Relaxed structures: amorphous Hf50Al30Ba20 oxide

A learned potential made each cell by melting and quenching, and DFT then relaxed it at 0 K.

A cell of the glass, with its volume free (Al12Ba8Hf19O64), relaxed in r2SCAN+rVV10:
103
Lattice="11.3287 0 0 0 11.3287 0 0 0 11.3287" pbc="T T T"
Hf 7.334 3.884 0.052
O 8.622 5.451 0.562
Ba 6.592 7.215 0.596
O 2.308 8.248 0.576
Hf 0.124 8.101 0.773
Hf 3.922 10.209 0.819
O 0.451 10.378 0.793
O 5.519 4.136 0.878
O 8.225 10.569 1.084
O 0.014 6.18 1.209
O 4.886 0.425 1.281
O 0.143 3.661 1.259
O 8.504 3.129 1.525
O 2.988 3.921 1.496
Al 1.444 5.115 1.69
Hf 9.859 4.573 1.946
O 4.563 8.6 1.877
O 9.848 8.369 1.952
O 2.882 6.205 2.156
Ba 2.144 1.857 2.366
O 2.649 10.634 2.437
Ba 6.864 1.335 2.495
Al 2.926 7.939 2.46
Al 0.981 10.111 2.481
Hf 4.438 4.934 2.661
O 5.801 6.352 2.801
O 1.196 8.391 2.781
O 6.948 9.006 2.934
Hf 8.764 9.745 2.861
O 0.822 4.866 3.418
Al 5.578 8.024 3.431
O 10.907 10.415 3.454
O 11.326 2.123 3.734
O 4.471 3.171 3.715
O 9.521 4.262 3.9
O 8.761 0.27 4.134
O 3.826 8.229 4.128
O 3.924 5.623 4.536
Hf 10.69 0.603 4.759
Hf 0.181 3.758 4.928
O 8.693 6.653 4.921
Ba 11.16 7.769 4.984
O 8.613 9.254 5.08
Ba 3.926 10.823 5.071
O 6.401 0.646 5.224
O 6.015 7.783 5.218
O 1.333 11.23 5.328
Hf 3.924 3.878 5.53
Hf 8.617 4.77 5.629
O 1.999 3.807 5.807
O 6.331 4.304 5.892
Hf 4.247 7.037 5.885
O 8.487 2.744 6.137
Hf 8.003 10.947 6.058
O 10.536 4.916 6.326
Hf 7.804 7.79 6.286
O 0.011 1.992 6.392
O 4.385 2.116 6.436
Hf 6.556 2.295 6.414
O 2.454 7.652 6.441
O 9.989 11.136 6.713
O 4.158 5.274 7.087
Hf 0.921 0.418 7.223
O 6.943 9.595 7.161
O 7.878 5.864 7.3
O 9.491 8.191 7.519
O 0.887 9.599 7.563
O 7.289 0.912 7.741
O 5.632 7.289 7.82
Al 2.349 8.676 7.842
O 2.63 1.051 7.995
Hf 6.081 5.19 7.956
O 3.796 9.795 7.971
Ba 1.538 5.198 8.128
Al 4.093 2.308 8.206
O 5.847 3.116 8.217
Ba 9.587 1.979 8.598
Hf 10.409 9.564 8.659
Hf 5.961 9.045 8.886
Al 3.466 11.189 9.032
O 0.244 0.075 9.183
O 4.755 1.017 9.211
O 3.372 3.543 9.189
O 2.283 7.573 9.154
Al 6.504 1.086 9.348
Ba 9.429 6.176 9.436
O 10.868 3.913 9.618
O 9.157 10.761 9.579
O 6.897 5.131 9.795
O 7.566 8.522 9.986
O 6.501 10.778 9.985
O 10.803 8.333 10.195
O 7.397 2.181 10.37
O 4.599 8.896 10.462
O 2.675 10.858 10.545
Al 3.283 7.662 10.553
O 4.239 6.2 10.695
Al 7.999 10.186 10.717
Al 0.994 0.125 10.786
Al 0.595 3.442 10.902
O 1.756 4.842 10.931
Hf 3.705 4.363 10.951
O 1.208 1.814 11.117

A cell of the glass, with its volume free (Al12Ba7Hf19O63), relaxed in r2SCAN+rVV10:
101
Lattice="11.0639 0 0 0 11.0639 0 0 0 11.0639" pbc="T T T"
O 6.642 1.764 0.039
Hf 10.531 10.366 0.102
Hf 3.142 11.015 0.07
O 4.873 4.168 0.343
O 1.435 10.041 0.363
O 8.427 10.81 0.406
O 9.58 8.487 0.506
O 2.22 4.809 0.614
O 10.561 1.22 0.744
O 3.04 7.587 0.813
Hf 5.065 8.032 0.81
O 10.53 5.538 0.886
Hf 8.414 1.793 0.967
Hf 5.047 2.313 1.226
Ba 7.454 5.1 1.214
O 3.204 1.314 1.559
O 4.388 9.893 1.561
Al 3.718 5.077 1.667
O 5.098 6.294 1.827
Hf 8.242 9.342 1.829
Al 0.98 5.031 1.925
O 6.887 2.815 2.241
O 0.555 3.344 2.349
O 6.462 8.53 2.256
O 10.041 10.189 2.539
O 4.387 3.708 2.68
Ba 1.806 8.686 2.655
Hf 11.05 1.538 2.782
O 9.011 1.84 2.935
O 2.543 5.514 2.979
O 7.357 10.842 2.996
O 1.409 0.211 3.057
O 5.109 1.061 3.087
Al 3.089 0.711 3.28
O 0.311 6.033 3.366
O 9.039 7.9 3.359
Hf 5.476 10.034 3.409
Al 9.705 6.283 3.781
Hf 7.116 1.629 3.885
O 8.703 4.844 3.871
Al 9.944 9.352 4.076
O 3.591 10.23 4.128
Al 4.052 3.29 4.308
O 2.755 2.096 4.402
Al 1.728 5.293 4.525
O 0.386 8.85 4.727
O 10.792 1.697 4.868
Ba 6.27 6.081 4.94
O 5.939 8.69 4.927
O 5.53 2.738 5.135
O 0.685 4.019 5.323
O 3.388 4.59 5.307
O 9.005 10.099 5.335
O 6.118 0.126 5.41
Hf 9.68 3.636 5.413
O 8.298 2.062 5.509
O 10.064 6.392 5.507
Al 0.353 7.496 5.737
O 1.871 6.608 5.805
Hf 1.464 2.106 6.041
Al 5.165 1.369 6.226
Hf 7.197 9.548 6.336
Ba 3.623 9.076 6.413
Hf 9.653 0.711 6.521
O 3.424 1.099 6.689
O 8.541 4.684 6.761
O 0.673 0.329 6.867
O 7.652 7.536 6.875
O 10.198 2.551 7.215
Hf 3.24 5.261 7.234
O 4.886 6.349 7.189
O 10.712 7.963 7.277
Hf 9.245 6.413 7.43
O 8.082 11.037 7.54
O 2.104 3.228 7.607
O 5.883 9.087 7.818
O 5.532 1.701 7.903
O 1.817 9.048 8.349
Al 0.775 7.393 8.444
Al 1.064 10.66 8.435
Hf 3.627 2.061 8.549
O 2.301 6.507 8.488
Ba 7.675 3.042 8.568
O 4.117 4.092 8.698
O 10.742 5.871 8.789
Hf 6.439 7.27 8.796
O 2.173 0.698 9.302
O 8.477 6.979 9.279
O 10.584 10.661 9.254
O 6.581 5.273 9.41
Ba 6.466 10.78 9.651
Al 4.936 5.023 9.913
O 4.58 6.787 9.947
Hf 2.799 7.916 9.997
O 4.053 9.464 10.121
O 0.696 7.759 10.196
Ba 0.452 3.355 10.269
O 4.289 1.496 10.385
Hf 10.086 6.815 10.573
O 6.619 8.26 10.581
O 8.919 3.296 10.89

A cell of the glass, with its volume free (Al10Ba8Hf19O61), relaxed in r2SCAN+rVV10:
98
Lattice="11.1263 0 0 0 11.1263 0 0 0 11.1263" pbc="T T T"
O 6.519 6.754 0.082
Ba 5.458 9.091 0.243
O 10.085 2.196 0.258
Ba 0.145 10.522 0.296
O 6.973 2.766 0.461
O 6.9 11.074 0.73
O 3.021 10.241 0.846
Hf 5.025 3.047 1.274
Hf 1.778 3.128 1.428
O 2.794 7.299 1.399
Ba 0.011 6.75 1.519
O 3.325 4.568 1.704
O 3.43 2.014 1.845
Ba 8.087 4.967 1.834
O 9.076 0.55 1.869
Al 10.194 1.931 2.039
Al 2.568 8.96 2.036
O 0.729 1.58 2.315
O 0.868 9.11 2.407
O 0.595 4.313 2.582
Al 2.992 6.032 2.618
Hf 7.198 0.158 2.706
O 5.908 1.661 2.964
O 5.86 4.176 2.972
O 6.342 9.563 2.96
O 9.314 2.923 3.186
O 3.612 9.115 3.49
Ba 2.713 0.611 3.797
O 4.22 6.419 3.823
O 6.731 6.96 3.835
O 1.746 6.262 3.901
O 10.07 6.261 3.939
Al 5.719 5.565 4.032
Hf 5.366 8.442 4.282
O 8.079 0.374 4.548
Hf 0.138 4.728 4.505
Hf 5.714 2.741 4.704
Hf 9.435 2.048 5.005
O 3.86 3.354 4.966
Ba 0.101 9.077 5.08
O 10.695 0.424 5.183
O 0.321 2.789 5.226
O 5.141 0.918 5.529
O 6.128 4.79 5.554
Hf 2.87 6.483 5.675
O 9.344 4.216 5.787
O 7.391 2.351 5.935
Ba 8.472 6.795 5.85
O 6.444 9.339 5.892
O 4.743 7.372 6.023
O 1.517 5.001 6.058
O 2.537 1.448 6.247
Hf 6.959 0.179 6.267
Hf 2.742 3.475 6.69
O 1.935 7.828 6.7
Hf 0.552 1.164 6.812
O 4.028 9.82 6.95
O 1.27 10.433 6.966
O 9.62 1.908 7.08
O 3.811 5.21 7.194
Al 5.584 5.171 7.21
Hf 4.015 0.644 7.42
Hf 8.498 3.622 7.544
O 8.455 10.709 7.467
Hf 5.414 8.426 7.639
O 9.827 8.474 7.581
O 1.327 2.857 8.001
O 6.247 6.563 8.04
O 5.923 0.68 8.058
O 4.128 2.638 8.069
O 6.509 3.948 8.087
O 8.727 5.607 8.242
Hf 2.351 9.253 8.175
Al 9.197 0.842 8.477
Al 8.676 9.424 8.744
O 10.969 0.838 8.826
O 7.014 8.772 8.941
O 10.021 3.605 8.981
Al 10.774 7.877 8.957
O 3.982 8.179 9.015
O 7.93 2.004 9.14
O 0.283 6.284 9.205
O 3.105 11.02 9.152
Hf 5.745 2.521 9.384
Al 10.058 5.258 9.444
O 0.956 8.872 9.55
Hf 7.673 6.814 9.702
Hf 0.463 2.584 9.767
O 8.946 10.839 9.906
O 9.301 8.174 9.994
Ba 3.116 5.809 10.085
O 4.853 3.933 10.581
O 4.78 1.356 10.799
O 9.106 5.684 10.838
Al 3.233 0.525 10.865
O 1.798 1.564 10.936
O 1.132 4.141 10.904
Hf 8.208 1.234 11.114

A cell of the glass, with its volume free (Al12Ba7Hf19O63), relaxed in r2SCAN+rVV10:
101
Lattice="11.163 0 0 0 11.163 0 0 0 11.163" pbc="T T T"
O 2.228 0.962 0.108
O 0.335 7.303 0.067
Hf 7.194 5.157 0.285
O 5.813 6.741 0.348
Hf 8.892 0.152 0.419
O 10.278 1.73 0.377
O 8.322 3.427 0.968
Hf 9.841 7.756 1.027
O 3.295 5.463 1.607
O 2.743 2.781 1.708
O 10.819 4.012 1.665
O 9.356 9.734 1.743
Al 2.046 1.077 1.848
Hf 4.592 3.786 1.778
O 8.968 6.111 1.758
Hf 4.342 7.336 1.758
O 1.585 10.399 1.848
O 4.549 9.388 1.917
Al 10.049 2.396 2
O 5.568 1.934 2.116
Hf 1.549 4.349 2.123
O 6.456 4.591 2.217
O 8.578 1.143 2.294
O 0.367 1.354 2.585
Hf 7.346 2.809 2.762
O 10.802 8.164 2.804
Al 9.907 5.06 2.855
O 2.627 7.782 2.87
Hf 11.045 10.189 2.932
O 0.646 5.88 3.146
O 3.121 0.754 3.29
O 5.489 7.126 3.28
Ba 6.747 9.264 3.32
Hf 3.082 9.799 3.269
O 9.316 3.358 3.393
Al 1.042 7.611 3.712
O 4.414 3.49 3.76
Al 4.553 1.723 3.977
O 1.098 3.531 4.032
O 1.296 9.428 4.239
O 5.869 0.514 4.389
O 9.694 5.495 4.585
O 10.504 11.143 4.552
Hf 0.473 1.706 4.67
O 7.223 3.153 4.787
O 3.942 9.703 5.072
Hf 0.625 5.209 5.239
Ba 5.333 5.335 5.278
O 0.7 7.173 5.406
Ba 8.299 0.561 5.452
O 10.103 2.339 5.686
Hf 8.831 4.032 5.686
O 4.115 1.629 5.775
O 2.538 5.254 5.799
O 6.557 9.479 6.105
Hf 5.004 10.969 6.148
O 1.409 1.644 6.356
O 10.749 4.481 6.806
Ba 2.088 8.794 6.774
O 7.76 5.247 6.9
Hf 3.09 1.933 7.532
O 8.598 2.938 7.611
O 4.26 3.819 7.559
Hf 10.91 2.407 7.715
Hf 2.811 5.218 7.738
O 4.047 6.925 7.712
O 6.698 0.238 7.796
Al 6.916 9.617 7.78
O 3.77 11.154 7.778
O 9.551 0.661 7.937
O 1.703 3.492 8.189
O 0.055 9.191 8.156
Al 7.46 4.289 8.387
Ba 10.021 6.722 8.355
Al 7.715 1.588 8.456
O 8.447 9.28 8.563
O 6.383 2.845 8.715
O 1.403 6.384 8.74
Al 9.975 10.264 8.656
O 1.15 1.138 8.788
O 6.093 8.645 9.076
O 6.205 5.385 9.211
Al 4.917 3.793 9.344
O 10.696 3.143 9.545
Hf 4.932 6.941 9.512
O 3.633 2.437 9.586
O 3.671 5.234 9.737
O 8.463 4.511 9.896
Al 7.555 8.841 10.127
O 8.145 1.515 10.171
Hf 1.578 2.535 10.173
Ba 1.603 9.91 10.274
O 10.126 10.254 10.431
Al 9.252 2.981 10.594
Hf 1.963 6.225 10.607
O 8.439 7.483 10.72
Ba 5.205 0.769 10.825
O 3.397 7.69 10.77
O 5.559 3.796 11.108
O 1.467 4.388 11.16
O 7.23 10.203 11.153

A cell of the glass, with its volume free (Al12Ba8Hf19O64), relaxed in r2SCAN+rVV10:
103
Lattice="11.2686 0 0 0 11.2686 0 0 0 11.2686" pbc="T T T"
O 1.634 0.853 0.09
O 9.846 1.365 0.062
Al 2.144 4.666 0.151
O 3.634 3.614 0.287
O 8.532 4.9 0.255
O 0.721 3.708 0.431
O 7.627 7.364 0.377
O 1.749 8.591 0.36
Al 7.038 8.994 0.415
Al 6.907 5.717 0.545
O 6.295 3.827 0.613
Ba 4.168 0.671 0.673
O 8.342 10.215 0.733
Ba 10.08 8.206 1.003
O 2.746 5.891 1.238
O 11.04 10.668 1.643
O 8.254 2.35 1.737
Al 2.082 7.448 1.664
O 5.889 9.018 1.742
Hf 9.374 0.493 1.813
O 5.674 5.991 1.94
Hf 4.676 4.137 1.966
O 5.281 2.236 2.407
Ba 10.344 4.543 2.467
O 0.565 7.264 2.519
Al 5.165 7.568 2.546
O 3.495 8.205 2.454
O 2.565 11.17 2.533
Al 6.958 1.96 2.881
O 7.575 0.25 3.087
O 10.54 1.409 3.318
Al 3.315 9.785 3.283
Hf 0.732 11.149 3.425
O 8.2 8.453 3.452
O 3.703 4.167 3.639
Hf 6.677 9.759 3.748
O 4.767 10.42 3.956
O 10.68 9.794 4.118
O 5.598 7.846 4.225
O 0.91 3.92 4.293
O 6.876 2.705 4.426
Hf 0.444 8.084 4.391
O 1.956 9.563 4.383
O 7.516 5.759 4.585
O 9.573 3.423 4.695
Al 8.472 7.257 4.68
O 10.142 6.692 4.777
O 2.042 6.87 4.763
Ba 4.062 1.547 4.94
Al 11.18 2.586 4.851
Hf 2.47 4.968 5
O 1.077 1.149 5.096
Ba 9.096 0.357 5.588
Hf 7.858 3.942 5.569
O 7.014 10.17 5.649
O 4.265 5.7 5.943
Hf 5.992 6.743 5.903
O 7.837 7.7 6.306
O 3.102 3.547 6.444
O 0.303 8.076 6.447
O 10.923 2.428 6.737
Hf 10.768 6.191 6.735
Ba 2.949 8.885 6.664
O 5.527 2.546 6.87
Al 4.856 4.183 6.868
O 6.51 5.004 6.874
O 1.223 5.299 6.879
O 11.045 10.623 6.959
O 8.196 2.472 7.083
O 9.357 4.795 7.111
O 2.869 0.363 7.325
Hf 0.944 0.911 7.33
O 5.462 8.027 7.45
Hf 6.92 9.516 7.538
Al 9.665 3.17 7.753
O 5.5 11.036 7.916
O 8.015 0.072 8.015
Hf 2.254 4.269 8.213
Hf 10.831 8.987 8.195
Hf 6.656 1.604 8.266
O 8.734 9.084 8.422
O 4.246 4.6 8.499
O 10.435 6.976 8.481
Al 4.008 0.328 8.678
O 1.458 2.619 8.816
O 1.463 9.019 8.844
Ba 7.966 6.291 8.931
O 0.334 0.434 9.208
O 7.022 3.454 9.343
O 4.737 1.819 9.45
O 9.854 3.075 9.483
O 2.117 5.414 9.839
O 3.345 10.514 9.91
Hf 8.578 10.668 9.899
Ba 3.773 7.584 9.974
O 6.811 9.547 10.018
Hf 5.21 3.841 10.095
O 10.475 9.699 10.192
O 7.448 1.134 10.253
O 5.733 5.822 10.41
Hf 0.349 2.079 10.499
Hf 1.31 10.267 10.521
Hf 8.295 2.923 10.957

A cell of the glass, with its volume free (Al10Ba8Hf19O61), relaxed in r2SCAN+rVV10:
98
Lattice="11.031 0 0 0 11.031 0 0 0 11.031" pbc="T T T"
O 1.661 1.364 0.042
O 5.503 1.962 0.245
O 4.985 7.365 0.245
O 7.126 10.781 0.167
Ba 8.752 2.44 0.328
Al 4.335 5.702 0.261
O 0.207 3.808 0.38
Hf 0.415 10.703 0.356
O 5.655 4.521 0.48
O 2.66 5.441 0.516
O 7.874 8.53 0.702
Hf 3.679 8.868 0.946
Hf 0.716 5.684 1.07
O 9.489 5.993 1.181
O 10.776 1.236 1.64
Hf 9.564 7.935 1.624
O 2.004 10.077 1.565
O 3.38 2.376 1.654
Hf 1.265 2.638 1.712
Hf 5.37 3.204 1.975
O 5.152 9.684 2.021
O 10.551 9.753 2.133
Hf 7.106 9.84 2.155
O 0.31 7.226 2.431
O 2.886 7.81 2.367
O 8.393 0.368 2.502
O 7.389 3.064 2.471
O 1.276 4.491 2.67
Al 10.128 0.303 3.026
O 4.647 4.753 2.977
O 8.258 8.346 3.184
Hf 1.33 8.82 3.152
Ba 3.695 0.477 3.46
Ba 7.939 5.558 3.644
O 1.193 2.149 3.703
O 6.475 10.923 3.936
Hf 7.601 1.741 4.064
O 5.485 2.518 4.081
O 9.639 1.565 4.284
O 0.25 10.685 4.356
O 2.735 9.481 4.505
Al 4.617 4.041 4.576
Hf 1.341 4.109 4.618
O 10.59 5.243 4.963
Al 0.22 1.315 5.224
O 0.607 8.353 5.228
O 3.196 3.287 5.32
O 7.916 3.37 5.415
O 2.117 5.747 5.467
O 5.497 5.218 5.557
Al 6.154 10.692 5.633
Ba 3.98 7.536 5.812
Ba 9.188 9.237 5.822
Al 1.593 10.004 5.756
O 4.574 0.225 5.974
O 1.839 0.786 6
O 0.35 2.944 6.044
O 7.341 0.877 6.125
O 6.458 9.106 6.249
Hf 0.542 6.667 6.409
Hf 9.723 4.081 6.456
O 8.276 5.614 6.602
Hf 3.681 1.748 6.697
O 10.103 0.547 6.784
Hf 6.726 4.333 6.823
O 2.211 9.485 7.335
O 5.126 3.068 7.475
O 10.847 5.167 7.673
Hf 8.402 1.054 7.801
O 1.926 6.993 7.797
O 10.472 7.954 7.766
O 9.164 2.893 8.034
Al 6.377 9.162 8.022
O 4.738 8.278 8.222
O 8.041 10.073 8.212
O 3.146 0.97 8.385
Ba 0.655 1.553 8.539
O 5.523 10.552 8.749
O 6.965 4.613 8.79
Hf 3.461 10.011 8.824
Ba 2.093 4.826 9.02
Hf 0.942 8.225 9.115
O 6.898 1.745 9.234
O 7.028 7.963 9.227
Ba 9.027 6.09 9.338
O 4.622 5.606 9.459
Al 5.368 7.232 9.511
Hf 5.542 3.436 9.598
O 1.211 10.247 9.594
O 3.612 2.996 9.895
O 9.676 0.337 10.095
O 2.866 8.503 10.114
Hf 8.479 9.671 10.146
Al 5.868 0.505 10.217
O 0.564 6.62 10.281
O 10.274 8.836 10.746
O 4.087 10.959 10.759
Al 3.449 1.621 10.998
